Relaxed point defects in Be2GaLiS4 (I-4)

Each is one defect in a periodic cell, named by the atoms that it adds and removes. Nearby atoms may have rearranged, and its site needn't be the most stable one. Unless it was free, the lattice is the bulk crystal's, which may come from another functional.

P in place of one S atom (Be32Ga16Li16PS63, charge -1), loosely relaxed in r2SCAN:
128
Lattice="0 -10.2767 -10.1243 -10.2767 0 -10.1243 10.2767 0 -10.1243" pbc="T T T"
Li -2.548 -10.266 -27.848
S -1.286 -8.814 -26.54
Ga -0.004 -10.267 -25.321
Be -2.572 -7.71 -25.285
S 1.448 -9.014 -24.056
S -3.704 -9.016 -24.037
S -1.445 -6.386 -24.043
Be 2.57 -10.273 -22.784
Be 7.702 -10.268 -22.774
Li 0.003 -7.704 -22.785
S -1.299 -9.15 -21.508
S 3.834 -9.151 -21.505
S -6.43 -9.147 -21.52
S -3.825 -6.256 -21.504
S 1.308 -6.26 -21.505
S -1.31 -4.014 -21.506
Be -5.153 -10.265 -20.262
Ga -2.568 -7.709 -20.252
Ga 2.575 -7.703 -20.252
Be -10.252 -10.26 -20.223
Be 5.151 -10.271 -20.239
Ga -7.787 -7.795 -20.155
Be -5.145 -5.148 -20.231
Be 0.002 -5.129 -20.243
Ga -2.576 -2.575 -20.245
S -4.008 -8.966 -18.993
S 1.129 -8.961 -18.992
S 6.27 -8.955 -18.99
S -6.245 -6.45 -19.007
S -1.122 -6.449 -18.993
S 4.017 -6.447 -18.989
S -4.015 -3.828 -18.987
S 1.134 -3.826 -18.993
S -1.139 -1.334 -18.997
P -9.17 -9.039 -18.908
Li -2.567 -10.273 -17.717
Li 2.571 -10.272 -17.713
Be -10.271 -7.718 -17.728
Be -5.14 -7.689 -17.729
Be 0.002 -7.702 -17.715
Be 5.144 -7.706 -17.713
Li -7.699 -5.163 -17.732
Li -2.567 -5.135 -17.719
Li 2.573 -5.133 -17.717
Li 7.709 -5.133 -17.706
Be -0.003 -2.569 -17.723
Li 2.61 -0.033 -17.679
S -3.868 -1.442 -16.45
S -6.387 -8.819 -16.436
S -1.259 -8.828 -16.443
S 3.879 -8.831 -16.441
S -9.024 -6.566 -16.428
S -3.864 -6.578 -16.44
S 1.266 -6.58 -16.444
S 6.402 -6.581 -16.435
S -6.401 -3.694 -16.449
S -1.264 -3.696 -16.442
S 3.877 -3.688 -16.444
S 1.256 -1.46 -16.43
Ga -5.134 -10.264 -15.19
Ga 0.007 -10.271 -15.183
Be -7.711 -7.696 -15.189
Be -2.565 -7.701 -15.175
Be 2.572 -7.704 -15.175
Ga -10.268 -5.131 -15.175
Ga -5.134 -5.134 -15.189
Ga 0.001 -5.135 -15.184
Ga 5.135 -5.135 -15.189
Be -7.7 -2.569 -15.18
Be -2.567 -2.566 -15.18
Be 2.558 -2.569 -15.178
Ga -5.13 -0.001 -15.189
S -3.692 -9.013 -13.927
S 1.452 -9.017 -13.925
S -6.576 -6.39 -13.925
S -1.435 -6.397 -13.92
S 3.695 -6.387 -13.927
S -8.825 -3.869 -13.917
S -3.692 -3.877 -13.927
S 1.445 -3.878 -13.925
S 6.58 -3.877 -13.932
S -6.572 -1.26 -13.937
S -1.444 -1.255 -13.929
S 3.696 -1.252 -13.934
Li -5.134 -7.703 -12.652
Be -7.7 -5.132 -12.65
Be 7.708 -5.134 -12.651
Li -5.137 -2.567 -12.651
Li 0.003 -2.559 -12.659
Li 5.137 -2.563 -12.66
Li 10.269 -2.569 -12.657
Be -2.567 -0.001 -12.654
Li 0.02 -7.701 -12.619
Li 5.128 -7.698 -12.64
Be -2.566 -5.134 -12.65
Be 2.562 -5.135 -12.636
Be -7.686 0 -12.638
S -1.32 -9.16 -11.397
S -3.83 -6.259 -11.386
S 1.331 -6.246 -11.379
S -6.439 -4.014 -11.379
S -1.301 -4.004 -11.388
S 3.841 -4.002 -11.38
S -8.965 -1.144 -11.409
S -3.824 -1.125 -11.383
S 1.312 -1.12 -11.38
S 6.439 -1.128 -11.382
Ga -2.549 -7.702 -10.132
Be 0.014 -5.152 -10.134
Be -5.13 -5.136 -10.123
Ga -7.705 -2.555 -10.131
Ga -2.564 -2.569 -10.13
Ga 2.573 -2.569 -10.121
Be 0.001 -0.001 -10.119
S -1.142 -6.419 -8.87
S -4.003 -3.83 -8.866
S 1.128 -3.822 -8.863
S -6.243 -1.32 -8.871
S -1.121 -1.31 -8.863
S 4.014 -1.302 -8.864
Be -5.131 -2.569 -7.599
Be 0.005 -2.569 -7.588
Be 5.14 -2.567 -7.593
S -1.258 -3.689 -6.311
S -3.875 -1.44 -6.319
S 1.267 -1.441 -6.317
Be -2.568 -2.563 -5.058
S -1.446 -1.251 -3.808

P in place of one S atom (Be32Ga16Li16PS63, charge +1), relaxed in r2SCAN:
128
Lattice="0 -10.2767 -10.1243 -10.2767 0 -10.1243 10.2767 0 -10.1243" pbc="T T T"
Be 0.068 -7.78 -27.432
S -1.303 -8.87 -26.438
Ga -5.146 -10.27 -25.289
Be -2.605 -7.7 -25.231
Be 2.596 -7.7 -25.234
Ga -0.02 -5.097 -25.225
S -3.721 -9.019 -24.005
S 1.448 -9.018 -24.011
S -1.456 -6.388 -24.012
Li 5.147 -7.717 -22.768
Li -0.005 -7.704 -22.745
Be 2.571 -5.125 -22.745
S -1.317 -9.151 -21.486
S 3.837 -9.155 -21.496
S -6.471 -9.124 -21.48
S 1.308 -6.254 -21.488
S -3.838 -6.248 -21.503
S -1.319 -4 -21.509
Ga 7.633 -7.865 -20.376
Be -5.152 -10.254 -20.224
Be 0.004 -10.273 -20.236
Ga -2.574 -7.689 -20.244
Ga 2.565 -7.712 -20.245
Be -0.014 -5.126 -20.241
Be 5.126 -5.135 -20.214
Ga 2.55 -2.556 -20.236
P -9.566 -8.556 -19.196
S 1.124 -8.964 -18.983
S 6.267 -9.005 -18.984
S -4.026 -8.942 -18.985
S 4.018 -6.461 -18.982
S -6.26 -6.401 -19.003
S -1.13 -6.435 -18.987
S -4.021 -3.816 -18.981
S 1.103 -3.807 -18.984
S -1.171 -1.297 -19.013
Li -2.57 -10.264 -17.732
Li -7.782 -10.188 -17.739
Be -5.15 -7.676 -17.726
Be -0.005 -7.698 -17.722
Be 5.146 -7.713 -17.714
Li -7.694 -5.136 -17.689
Li -2.574 -5.126 -17.714
Li 2.56 -5.132 -17.733
Be -5.14 -2.567 -17.694
Be -0.03 -2.545 -17.728
Li -2.566 -0.012 -17.681
S -6.438 -8.794 -16.462
S -1.266 -8.826 -16.455
S 1.263 -6.576 -16.456
S 6.44 -6.596 -16.466
S 3.871 -3.681 -16.475
S 1.237 -1.394 -16.475
S 3.889 -8.835 -16.447
S -3.889 -6.568 -16.444
S -6.403 -3.688 -16.414
S -1.275 -3.673 -16.443
S -3.884 -1.438 -16.413
S -8.985 -6.527 -16.322
Ga -5.17 -10.274 -15.239
Be -2.577 -7.703 -15.203
Be 2.574 -7.697 -15.202
Ga -5.133 -5.13 -15.17
Ga 0.003 -5.125 -15.215
Ga 5.157 -5.125 -15.241
Be -7.709 -2.555 -15.159
Be -2.579 -2.572 -15.16
Be 2.564 -2.542 -15.227
Ga 0.006 -0.039 -15.1
S -3.732 -9.023 -13.979
S 1.44 -9.012 -13.953
S -1.443 -6.388 -13.95
S 3.724 -6.374 -13.979
S 6.584 -3.88 -13.964
S 1.441 -3.836 -13.976
S 3.679 -1.245 -13.963
S -6.563 -6.38 -13.884
S -3.691 -3.885 -13.899
S -8.833 -3.846 -13.88
S -1.457 -1.285 -13.875
S -6.593 -1.241 -13.903
Be 7.633 -0.061 -12.756
Li 0.005 -7.693 -12.697
Be -2.551 -5.155 -12.659
Be 2.631 -5.064 -12.749
Li 5.132 -2.562 -12.717
Be 2.552 -10.245 -12.648
Li 5.114 -7.682 -12.638
Be 7.69 -5.122 -12.646
Li -5.144 -2.562 -12.644
Li 0.002 -2.599 -12.616
Be -2.581 -0.001 -12.618
Be 2.579 -0.006 -12.64
S -1.369 -9.209 -11.54
S 1.365 -6.186 -11.528
S -6.443 -3.999 -11.353
S 3.86 -3.983 -11.409
S -3.846 -1.126 -11.351
S 1.311 -1.13 -11.373
S 6.412 -1.145 -11.409
S -3.812 -6.266 -11.35
S -1.313 -4.056 -11.331
S -8.979 -1.077 -11.348
Ga 2.572 -7.591 -10.179
Be 0.164 -5.083 -10.246
Be 10.131 -0.005 -10.205
Be 5.149 -5.109 -10.128
Ga -2.569 -2.56 -10.103
Ga 2.595 -2.565 -10.136
Ga 7.676 -2.574 -10.14
Be 5.122 -0.029 -10.127
S -0.727 -6.91 -9.094
S 1.155 -3.85 -8.877
S -6.301 -1.276 -8.85
S -1.112 -1.319 -8.856
S 4.012 -1.312 -8.85
S -3.999 -3.837 -8.848
Li -2.51 -5.201 -7.642
Be -5.15 -2.555 -7.601
Be 0.013 -2.587 -7.598
Li 2.563 0.001 -7.583
S -1.251 -3.739 -6.35
S -3.884 -1.438 -6.351
S 1.261 -1.46 -6.32
Be -2.579 -2.585 -5.106
Ga -0.005 0.001 -5.088
S -1.454 -1.286 -3.859
Li -0.015 -2.528 -2.503

P in place of one S atom (Be32Ga16Li16PS63, atomic moments summing to 0.5 μB), relaxed in r2SCAN:
128
Lattice="0 -10.2767 -10.1243 -10.2767 0 -10.1243 10.2767 0 -10.1243" pbc="T T T"
Li -2.56 -10.271 -27.839
Be 0.004 -7.705 -27.697
S -1.295 -8.824 -26.515
Ga -0.013 -10.27 -25.289
Be -2.591 -7.695 -25.274
Be 2.572 -7.693 -25.285
S -3.708 -9.014 -24.035
S 1.442 -9.011 -24.044
S -1.452 -6.385 -24.035
Be -7.698 -10.271 -22.78
Be -2.575 -10.273 -22.769
Be 2.569 -10.272 -22.777
Li -0.004 -7.699 -22.771
S -6.425 -9.146 -21.527
S -1.307 -9.15 -21.503
S 3.832 -9.148 -21.507
S -3.835 -6.252 -21.508
S 1.309 -6.254 -21.505
S -1.312 -4.011 -21.512
Be -5.14 -10.264 -20.256
Ga -2.573 -7.699 -20.254
Ga 2.569 -7.703 -20.25
Ga 7.71 -7.731 -20.266
Be 0.002 -10.274 -20.243
Ga -7.697 -7.707 -20.248
Be -0.004 -5.132 -20.246
Be 5.144 -5.138 -20.239
P -9.29 -8.876 -19.056
S -4.014 -8.958 -18.993
S 1.125 -8.959 -18.991
S 6.268 -8.97 -18.993
S -6.247 -6.428 -19.004
S -1.128 -6.443 -18.993
S 4.015 -6.447 -18.99
S -4.02 -3.821 -18.989
S 1.122 -3.819 -18.993
S -1.153 -1.328 -19.006
Li -2.566 -10.269 -17.725
Li 2.567 -10.271 -17.716
Be -5.135 -7.683 -17.731
Be -0.001 -7.7 -17.719
Be 5.143 -7.706 -17.719
Li -7.702 -5.146 -17.719
Li -2.57 -5.128 -17.722
Li 2.565 -5.133 -17.725
Be -0.017 -2.566 -17.728
Li 2.591 -0.003 -17.687
S -6.411 -8.802 -16.456
S 3.868 -3.681 -16.457
S 1.238 -1.423 -16.458
S -1.262 -8.826 -16.448
S 3.878 -8.826 -16.448
S -9.012 -6.55 -16.395
S -3.871 -6.575 -16.446
S 1.262 -6.576 -16.448
S 6.406 -6.579 -16.448
S -6.402 -3.692 -16.441
S -1.266 -3.687 -16.443
S -3.872 -1.438 -16.441
Ga -5.145 -10.265 -15.206
Ga 0.003 -10.273 -15.193
Ga 5.137 -10.271 -15.186
Be -2.566 -7.701 -15.186
Be 2.569 -7.702 -15.186
Ga -5.133 -5.132 -15.187
Ga 0 -5.132 -15.191
Ga 5.138 -5.127 -15.204
Ga 10.267 -5.114 -15.159
Be -7.707 -2.565 -15.18
Be -2.57 -2.565 -15.177
Be 2.562 -2.552 -15.2
S -3.703 -9.014 -13.943
S 1.448 -9.016 -13.933
S -6.571 -6.387 -13.917
S -1.438 -6.396 -13.928
S 3.696 -6.38 -13.944
S -8.83 -3.864 -13.914
S -3.693 -3.875 -13.922
S 1.443 -3.86 -13.945
S 6.577 -3.871 -13.939
S -6.579 -1.257 -13.932
S -1.448 -1.259 -13.913
S 3.688 -1.243 -13.946
Li -5.132 -7.705 -12.651
Li 0.013 -7.701 -12.651
Li 5.13 -7.686 -12.657
Be -2.562 -5.138 -12.655
Be 2.579 -5.114 -12.673
Be 7.698 -5.128 -12.653
Li -5.138 -2.563 -12.653
Li 5.13 -2.557 -12.676
Li 10.261 -2.566 -12.664
Be 7.689 -0.008 -12.679
Be -7.703 -5.13 -12.648
Li 0.001 -2.572 -12.647
S -1.321 -9.168 -11.419
S -3.822 -6.262 -11.376
S 1.334 -6.241 -11.412
S -6.436 -4.013 -11.377
S -1.301 -4.022 -11.374
S 3.841 -3.998 -11.392
S -8.967 -1.14 -11.408
S -3.829 -1.127 -11.374
S 1.308 -1.121 -11.382
S 6.431 -1.123 -11.394
Be 10.246 -0.05 -10.155
Be 0.032 -5.147 -10.137
Be 5.141 -5.126 -10.123
Ga -7.713 -2.567 -10.138
Ga -2.565 -2.572 -10.124
Ga 2.575 -2.567 -10.128
Ga 7.688 -2.575 -10.137
Be 5.134 -0.001 -10.122
S -1.07 -6.506 -8.89
S -4.009 -3.826 -8.859
S 1.134 -3.831 -8.869
S -6.273 -1.299 -8.878
S -1.122 -1.312 -8.866
S 4.012 -1.306 -8.862
Li -2.539 -5.165 -7.621
Be -5.145 -2.56 -7.601
Be 0.005 -2.573 -7.596
Be 5.137 -2.563 -7.587
S -1.265 -3.697 -6.329
S -3.881 -1.435 -6.334
S 1.263 -1.447 -6.324
Be -2.577 -2.567 -5.074
S -1.451 -1.259 -3.822
